Relaxed structures: Fm-3m CsF(100) on F-43m GaN(110)

5 cells of CsF(100) on 6 of GaN(110), with [031] along [001]; the film is strained by +1.4% and −4.4% in the plane and +0.9% along its normal. The learned potential PET-MAD placed the film on the substrate, for up to three pairs of terminations. DFT then relaxed up to 6 Å on each side of the interface, with the rest of the substrate held and the rest of the film rigid, and the same atoms of each slab alone.

The interface (35 Cs, 35 F, 72 Ga and 72 N atoms), relaxed in r2SCAN+rVV10:
214
Lattice="0 8.993 0 -9.5386 0 0 0 0 51.84" pbc="T T F"
N -9.536 3.362 6.522
N -6.356 3.362 6.522
N -3.177 3.362 6.522
N -9.536 7.858 6.522
N -6.356 7.858 6.522
N -3.177 7.858 6.522
Ga -7.947 2.466 6.75
Ga -4.767 2.466 6.75
Ga -1.588 2.466 6.75
Ga -7.947 6.962 6.75
Ga -4.767 6.962 6.75
Ga -1.588 6.962 6.75
Ga -9.537 0.015 8.08
Ga -6.357 0.015 8.08
Ga -3.177 0.015 8.08
N -7.947 1.116 8.12
N -4.768 1.116 8.12
N -1.588 1.116 8.12
Ga -9.537 4.512 8.08
Ga -6.357 4.512 8.08
Ga -3.177 4.512 8.08
N -7.947 5.612 8.12
N -4.768 5.612 8.12
N -1.588 5.612 8.12
Ga -7.948 2.258 9.731
Ga -4.768 2.258 9.731
Ga -1.589 2.258 9.731
N -6.358 3.382 9.704
N -3.179 3.382 9.704
N 0.001 3.382 9.704
Ga -7.948 6.754 9.731
Ga -4.768 6.754 9.731
Ga -1.589 6.754 9.731
N -6.358 7.878 9.704
N -3.179 7.878 9.704
N 0.001 7.878 9.704
Ga -6.359 0 11.297
Ga -3.179 0 11.297
Ga 0 0 11.297
N -7.949 1.124 11.297
N -4.769 1.124 11.297
N -1.59 1.124 11.297
Ga -6.359 4.497 11.297
Ga -3.179 4.497 11.297
Ga 0 4.497 11.297
N -7.949 5.621 11.297
N -4.769 5.621 11.297
N -1.59 5.621 11.297
Ga -7.949 2.248 12.887
Ga -4.769 2.248 12.887
Ga -1.59 2.248 12.887
N -6.359 3.372 12.887
N -3.179 3.372 12.887
N 0 3.372 12.887
Ga -7.949 6.745 12.887
Ga -4.769 6.745 12.887
Ga -1.59 6.745 12.887
N -6.359 7.869 12.887
N -3.179 7.869 12.887
N 0 7.869 12.887
Ga -6.359 0 14.477
Ga -3.179 0 14.477
Ga 0 0 14.477
N -7.949 1.124 14.477
N -4.769 1.124 14.477
N -1.59 1.124 14.477
Ga -6.359 4.497 14.477
Ga -3.179 4.497 14.477
Ga 0 4.497 14.477
N -7.949 5.621 14.477
N -4.769 5.621 14.477
N -1.59 5.621 14.477
Ga -7.949 2.248 16.067
Ga -4.769 2.248 16.067
Ga -1.59 2.248 16.067
N -6.359 3.372 16.067
N -3.179 3.372 16.067
N 0 3.372 16.067
Ga -7.949 6.745 16.067
Ga -4.769 6.745 16.067
Ga -1.59 6.745 16.067
N -6.359 7.869 16.067
N -3.179 7.869 16.067
N 0 7.869 16.067
Ga -6.359 0 17.656
Ga -3.179 0 17.656
Ga 0 0 17.656
N -7.949 1.124 17.656
N -4.769 1.124 17.656
N -1.59 1.124 17.656
Ga -6.359 4.497 17.656
Ga -3.179 4.497 17.656
Ga 0 4.497 17.656
N -7.949 5.621 17.656
N -4.769 5.621 17.656
N -1.59 5.621 17.656
Ga -7.947 2.241 19.25
Ga -4.771 2.24 19.247
Ga -1.59 2.248 19.243
N -9.537 3.369 19.24
N -6.359 3.368 19.238
N -3.182 3.369 19.241
Ga -7.943 6.748 19.245
Ga -4.774 6.748 19.247
Ga -1.591 6.742 19.246
N -3.178 7.865 19.243
N -0.001 7.862 19.236
N -6.359 7.875 19.253
Ga -9.538 0.002 20.8
Ga -3.182 0.004 20.813
N -7.952 1.124 20.834
N -4.77 1.122 20.83
N -1.589 1.126 20.829
Ga -9.533 4.509 20.804
Ga -6.358 4.509 20.799
Ga -3.185 4.507 20.807
N -7.945 5.635 20.837
N -4.77 5.637 20.842
N -1.592 5.628 20.84
Ga -6.361 8.991 20.859
Ga -1.584 2.274 22.439
N -9.531 3.365 22.408
N -6.359 3.355 22.396
N -3.186 3.356 22.408
N -0.006 7.843 22.415
N -3.179 7.868 22.446
Ga -7.937 2.24 22.471
Ga -4.782 2.24 22.454
Ga -7.933 6.771 22.469
Ga -4.782 6.777 22.475
Ga -1.601 6.754 22.468
N -6.359 7.878 22.473
Ga -9.527 0.234 23.735
Ga -6.356 4.696 23.744
Ga -3.181 0.274 23.781
Ga -3.201 4.686 23.782
Ga 0.001 4.711 23.766
Ga -6.355 0.112 24.035
N -7.948 1.122 24.021
N -1.571 1.144 24.023
N -4.773 1.15 24.022
N -7.945 5.597 24.031
N -4.776 5.607 24.038
N -1.605 5.593 24.049
F -6.306 8.27 25.702
Cs -3.016 7.178 26.821
Cs -5.089 1.952 27.096
Cs -1.226 3.68 27.148
Cs -6.979 5.686 27.14
Cs -8.994 0.286 27.184
F -4.042 4.558 27.251
F -2.309 0.934 27.404
F -7.886 2.986 27.376
F -0.262 6.492 27.392
F -8.801 0.158 30.146
F -3.246 7.333 30.071
Cs -2.208 1.013 30.212
F -5.083 1.919 30.193
Cs -7.925 2.915 30.218
F -1.26 3.732 30.159
Cs -4.112 4.619 30.152
F -6.973 5.626 30.19
Cs -0.355 6.462 30.206
Cs -6.003 8.261 30.261
Cs -8.885 0.157 33.191
F -2.208 1.056 33.191
Cs -5.069 1.956 33.191
F -7.931 2.855 33.191
Cs -1.254 3.754 33.191
F -4.115 4.654 33.191
Cs -6.977 5.553 33.191
F -0.3 6.452 33.191
Cs -3.162 7.351 33.191
F -6.023 8.251 33.191
F -8.885 0.157 36.195
Cs -2.208 1.056 36.195
F -5.069 1.956 36.195
Cs -7.931 2.855 36.195
F -1.254 3.754 36.195
Cs -4.115 4.654 36.195
F -6.977 5.553 36.195
Cs -0.3 6.452 36.195
F -3.162 7.351 36.195
Cs -6.023 8.251 36.195
Cs -8.885 0.157 39.198
F -2.208 1.056 39.198
Cs -5.069 1.956 39.198
F -7.931 2.855 39.198
Cs -1.254 3.754 39.198
F -4.115 4.654 39.198
Cs -6.977 5.553 39.198
F -0.3 6.452 39.198
Cs -3.162 7.351 39.198
F -6.023 8.251 39.198
Cs -2.2 1.063 42.209
Cs -7.923 2.862 42.209
Cs -4.108 4.66 42.209
Cs -0.292 6.459 42.209
Cs -6.015 8.258 42.209
F -8.89 0.17 42.285
F -5.074 1.968 42.285
F -1.259 3.767 42.285
F -6.982 5.566 42.285
F -3.167 7.364 42.285
F -2.214 1.058 45.126
F -7.937 2.857 45.126
F -4.122 4.655 45.126
F -0.306 6.454 45.126
F -6.029 8.253 45.126
Cs -8.886 0.158 45.253
Cs -5.07 1.956 45.253
Cs -1.255 3.755 45.253
Cs -6.978 5.553 45.253
Cs -3.162 7.352 45.253

The strained slab of Fm-3m CsF(100) alone (35 Cs and 35 F atoms), relaxed in r2SCAN+rVV10:
70
Lattice="0 8.993 0 -9.5386 0 0 0 0 32" pbc="T T F"
Cs -8.879 0.154 6.925
Cs -5.057 1.952 6.927
Cs -1.249 3.753 6.925
Cs -6.969 5.552 6.943
Cs -3.158 7.35 6.944
F -2.208 1.055 7.072
F -7.929 2.857 7.051
F -4.117 4.657 7.064
F -0.299 6.45 7.066
F -6.026 8.256 7.062
F -8.882 0.149 9.905
F -5.079 1.947 9.903
F -1.263 3.747 9.902
F -6.978 5.542 9.914
F -3.158 7.338 9.918
Cs -2.195 1.043 10.007
Cs -7.929 2.845 9.985
Cs -4.11 4.638 10.001
Cs -0.288 6.441 9.994
Cs -6.006 8.241 9.994
Cs -8.874 0.149 13.013
F -2.197 1.048 13.013
Cs -5.058 1.948 13.013
F -7.92 2.847 13.013
Cs -1.243 3.746 13.013
F -4.104 4.646 13.013
Cs -6.966 5.545 13.013
F -0.289 6.444 13.013
Cs -3.151 7.343 13.013
F -6.012 8.243 13.013
F -8.874 0.149 16.017
Cs -2.197 1.048 16.017
F -5.058 1.948 16.017
Cs -7.92 2.847 16.017
F -1.243 3.746 16.017
Cs -4.104 4.646 16.017
F -6.966 5.545 16.017
Cs -0.289 6.444 16.017
F -3.151 7.343 16.017
Cs -6.012 8.243 16.017
Cs -8.874 0.149 19.021
F -2.197 1.048 19.021
Cs -5.058 1.948 19.021
F -7.92 2.847 19.021
Cs -1.243 3.746 19.021
F -4.104 4.646 19.021
Cs -6.966 5.545 19.021
F -0.289 6.444 19.021
Cs -3.151 7.343 19.021
F -6.012 8.243 19.021
Cs -2.189 1.055 22.032
Cs -7.912 2.854 22.032
Cs -4.097 4.652 22.032
Cs -0.281 6.451 22.032
Cs -6.004 8.25 22.032
F -8.879 0.162 22.107
F -5.063 1.96 22.107
F -1.248 3.759 22.107
F -6.971 5.558 22.107
F -3.156 7.356 22.107
F -2.203 1.05 24.949
F -7.926 2.849 24.949
F -4.11 4.647 24.949
F -0.295 6.446 24.949
F -6.018 8.245 24.949
Cs -8.874 0.149 25.075
Cs -5.059 1.948 25.075
Cs -1.244 3.747 25.075
Cs -6.967 5.545 25.075
Cs -3.151 7.344 25.075
